Relaxed structures: Fm-3m Ni(111) on P-4m2 CdZnTe2(100) [zincblende (110)]

11 cells of Ni(111) on 2 of CdZnTe2(100), with [2-31] along [001]; the film is strained by +2.1% and −3.4% in the plane and +0.7% along its normal. The learned potential PET-MAD placed the film on the substrate, for up to three pairs of terminations. DFT then relaxed up to 6 Å on each side of the interface, with the rest of the substrate held and the rest of the film rigid, and the same atoms of each slab alone.

The interface (Cd10Ni66Te20Zn10), relaxed in r2SCAN+rVV10:
106
Lattice="0 6.3806 0 -8.861 0 0 0 0 46.08" pbc="T T F"
Te -6.65 4.465 6.953
Te -2.219 4.465 6.953
Cd -4.434 5.92 7.672
Cd -0.004 5.92 7.672
Te -4.434 1.747 9.318
Te -0.003 1.747 9.318
Zn -6.648 3.23 9.259
Zn -2.218 3.23 9.259
Cd -4.431 0 11.522
Cd 0 0 11.522
Te -6.646 4.653 11.522
Te -2.215 4.653 11.522
Te -4.431 1.727 13.737
Te 0 1.727 13.737
Zn -6.646 3.19 13.737
Zn -2.215 3.19 13.737
Cd -4.431 0 15.953
Cd 0 0 15.953
Te -6.646 4.653 15.953
Te -2.215 4.653 15.953
Te -4.431 1.727 18.168
Te 0 1.727 18.168
Zn -6.646 3.19 18.168
Zn -2.215 3.19 18.168
Cd -4.431 0 20.383
Cd 0 0 20.383
Te -6.646 4.653 20.383
Te -2.215 4.653 20.383
Te -4.48 1.799 22.539
Zn -2.172 3.112 22.543
Zn -6.758 3.173 22.566
Te -0.013 1.617 22.684
Cd -4.539 6.275 24.535
Te -2.245 4.735 24.639
Te -6.704 4.59 24.804
Cd -8.853 6.371 25.089
Te -4.365 1.419 26.935
Te -0.234 2.128 26.922
Zn -6.458 3.318 27.077
Zn -2.562 3.997 27.092
Ni -7.846 2.765 29.045
Ni -2.22 5.625 29.038
Ni -4.649 6.233 28.985
Ni -7.066 0.419 29.072
Ni -0.613 0.966 29.065
Ni -3 1.596 29.057
Ni -5.484 2.208 29.056
Ni -1.404 3.336 29.072
Ni -3.868 3.943 29.086
Ni -6.267 4.544 29.119
Ni -8.666 5.082 29.077
Ni -3.284 0.217 31.044
Ni -5.7 0.8 31.05
Ni -2.479 4.273 31.049
Ni -0.879 6.016 31.047
Ni -8.117 1.379 31.065
Ni -1.677 1.954 31.058
Ni -4.09 2.539 31.069
Ni -6.504 3.125 31.05
Ni -0.06 3.699 31.078
Ni -4.896 4.878 31.055
Ni -7.327 5.453 31.077
Ni -8.376 0.007 33.072
Ni -1.921 0.578 33.061
Ni -4.341 1.158 33.062
Ni -6.754 1.743 33.062
Ni -0.309 2.322 33.065
Ni -2.728 2.9 33.063
Ni -5.142 3.483 33.066
Ni -7.557 4.062 33.067
Ni -1.117 4.638 33.072
Ni -3.529 5.222 33.059
Ni -5.951 5.801 33.066
Ni -6.994 0.347 35.074
Ni -0.549 0.927 35.074
Ni -2.966 1.507 35.074
Ni -5.382 2.087 35.074
Ni -7.799 2.668 35.074
Ni -1.355 3.248 35.074
Ni -3.771 3.828 35.074
Ni -6.188 4.408 35.074
Ni -8.605 4.988 35.074
Ni -2.16 5.568 35.074
Ni -4.577 6.148 35.074
Ni -3.234 0.154 37.091
Ni -5.651 0.734 37.091
Ni -8.068 1.314 37.091
Ni -1.623 1.894 37.091
Ni -4.04 2.474 37.091
Ni -6.456 3.054 37.091
Ni -0.012 3.634 37.091
Ni -2.429 4.214 37.091
Ni -4.845 4.794 37.091
Ni -7.262 5.375 37.091
Ni -0.818 5.955 37.091
Ni -1.892 0.541 39.108
Ni -4.308 1.121 39.108
Ni -6.725 1.701 39.108
Ni -0.281 2.281 39.108
Ni -2.697 2.861 39.108
Ni -5.114 3.441 39.108
Ni -7.53 4.021 39.108
Ni -1.086 4.601 39.108
Ni -3.503 5.181 39.108
Ni -5.919 5.761 39.108
Ni -8.336 6.341 39.108

The strained slab of Fm-3m Ni(111) alone (Ni66), relaxed in r2SCAN+rVV10:
66
Lattice="0 6.3806 0 -8.861 0 0 0 0 24" pbc="T T F"
Ni -7.065 0.447 6.993
Ni -0.621 1.027 6.993
Ni -3.037 1.607 6.993
Ni -5.454 2.187 6.993
Ni -7.87 2.767 6.993
Ni -1.426 3.347 6.993
Ni -3.843 3.927 6.993
Ni -6.259 4.507 6.993
Ni -8.676 5.088 6.993
Ni -2.232 5.668 6.993
Ni -4.648 6.248 6.993
Ni -3.302 0.239 8.984
Ni -5.718 0.819 8.984
Ni -8.135 1.399 8.984
Ni -1.691 1.979 8.984
Ni -4.107 2.559 8.984
Ni -6.524 3.14 8.984
Ni -0.08 3.72 8.984
Ni -2.496 4.3 8.984
Ni -4.913 4.88 8.984
Ni -7.33 5.46 8.984
Ni -0.885 6.04 8.984
Ni -8.39 0.034 10.992
Ni -1.945 0.614 10.992
Ni -4.362 1.194 10.992
Ni -6.779 1.774 10.992
Ni -0.334 2.354 10.992
Ni -2.751 2.934 10.992
Ni -5.168 3.514 10.992
Ni -7.584 4.095 10.992
Ni -1.14 4.675 10.992
Ni -3.556 5.255 10.992
Ni -5.973 5.835 10.992
Ni -7.041 0.412 13.008
Ni -0.597 0.992 13.008
Ni -3.013 1.572 13.008
Ni -5.43 2.152 13.008
Ni -7.847 2.732 13.008
Ni -1.402 3.312 13.008
Ni -3.819 3.892 13.008
Ni -6.236 4.472 13.008
Ni -8.652 5.052 13.008
Ni -2.208 5.632 13.008
Ni -4.625 6.212 13.008
Ni -3.282 0.218 15.025
Ni -5.699 0.798 15.025
Ni -8.115 1.379 15.025
Ni -1.671 1.958 15.025
Ni -4.088 2.539 15.025
Ni -6.504 3.119 15.025
Ni -0.06 3.699 15.025
Ni -2.476 4.279 15.025
Ni -4.893 4.859 15.025
Ni -7.31 5.439 15.025
Ni -0.865 6.019 15.025
Ni -8.384 0.025 17.043
Ni -1.939 0.605 17.043
Ni -4.356 1.185 17.043
Ni -6.773 1.765 17.043
Ni -0.328 2.345 17.043
Ni -2.745 2.925 17.043
Ni -5.162 3.505 17.043
Ni -7.578 4.085 17.043
Ni -1.134 4.665 17.043
Ni -3.55 5.245 17.043
Ni -5.967 5.826 17.043

The interface (Cd10Ni66Te20Zn10), relaxed in r2SCAN+rVV10:
106
Lattice="0 6.3806 0 -8.861 0 0 0 0 46.08" pbc="T T F"
Te -4.432 1.645 6.814
Te -0.002 1.645 6.814
Zn -6.649 2.778 7.603
Zn -2.219 2.778 7.603
Cd -8.86 0.088 9.158
Cd -4.429 0.088 9.158
Te -6.646 4.718 9.327
Te -2.216 4.718 9.327
Te -4.431 1.727 11.482
Te 0 1.727 11.482
Zn -6.646 3.19 11.482
Zn -2.215 3.19 11.482
Cd -4.431 0 13.698
Cd 0 0 13.698
Te -6.646 4.653 13.698
Te -2.215 4.653 13.698
Te -4.431 1.727 15.913
Te 0 1.727 15.913
Zn -6.646 3.19 15.913
Zn -2.215 3.19 15.913
Cd -4.431 0 18.128
Cd 0 0 18.128
Te -6.646 4.653 18.128
Te -2.215 4.653 18.128
Te -4.431 1.727 20.343
Te 0 1.727 20.343
Zn -6.646 3.19 20.343
Zn -2.215 3.19 20.343
Te -6.608 4.689 22.524
Cd -0.039 6.286 22.489
Cd -4.385 0.029 22.559
Te -2.254 4.608 22.574
Te -0.028 1.744 24.612
Zn -6.636 3.088 24.604
Te -4.425 1.684 24.81
Zn -2.241 3.207 24.863
Te -2.061 4.885 26.92
Cd -4.661 0.001 27.009
Te -6.783 4.28 27.004
Cd -8.617 0.571 27.063
Ni -6.487 2.753 29.127
Ni -7.271 0.447 29.25
Ni -2.474 1.587 29.208
Ni -0.059 2.15 29.227
Ni -4.076 3.312 29.221
Ni -1.673 3.867 29.174
Ni -8.129 4.484 29.181
Ni -5.668 5.089 29.177
Ni -3.27 5.654 29.18
Ni -0.883 6.219 29.249
Ni -4.877 1.049 29.307
Ni -5.951 0.055 31.22
Ni -3.527 0.635 31.207
Ni -1.107 1.227 31.208
Ni -7.541 1.819 31.198
Ni -5.151 2.401 31.219
Ni -2.728 2.964 31.199
Ni -0.306 3.547 31.179
Ni -6.753 4.133 31.195
Ni -4.336 4.71 31.199
Ni -1.914 5.278 31.215
Ni -8.363 5.862 31.209
Ni -2.163 0.287 33.21
Ni -8.609 0.871 33.213
Ni -6.186 1.45 33.209
Ni -3.777 2.024 33.216
Ni -1.362 2.607 33.199
Ni -7.802 3.186 33.204
Ni -5.387 3.774 33.212
Ni -2.97 4.343 33.208
Ni -0.555 4.923 33.208
Ni -7.004 5.505 33.212
Ni -4.576 6.087 33.211
Ni -7.236 0.522 35.219
Ni -4.819 1.102 35.219
Ni -2.402 1.682 35.219
Ni -8.847 2.262 35.219
Ni -6.43 2.842 35.219
Ni -4.014 3.422 35.219
Ni -1.597 4.002 35.219
Ni -8.041 4.582 35.219
Ni -5.625 5.162 35.219
Ni -3.208 5.742 35.219
Ni -0.791 6.322 35.219
Ni -5.893 0.135 37.236
Ni -3.477 0.715 37.236
Ni -1.06 1.295 37.236
Ni -7.504 1.875 37.236
Ni -5.088 2.455 37.236
Ni -2.671 3.035 37.236
Ni -0.254 3.615 37.236
Ni -6.699 4.195 37.236
Ni -4.282 4.775 37.236
Ni -1.866 5.355 37.236
Ni -8.31 5.936 37.236
Ni -2.134 0.328 39.253
Ni -8.578 0.908 39.253
Ni -6.162 1.488 39.253
Ni -3.745 2.068 39.253
Ni -1.329 2.648 39.253
Ni -7.773 3.228 39.253
Ni -5.356 3.809 39.253
Ni -2.94 4.389 39.253
Ni -0.523 4.969 39.253
Ni -6.967 5.549 39.253
Ni -4.551 6.129 39.253
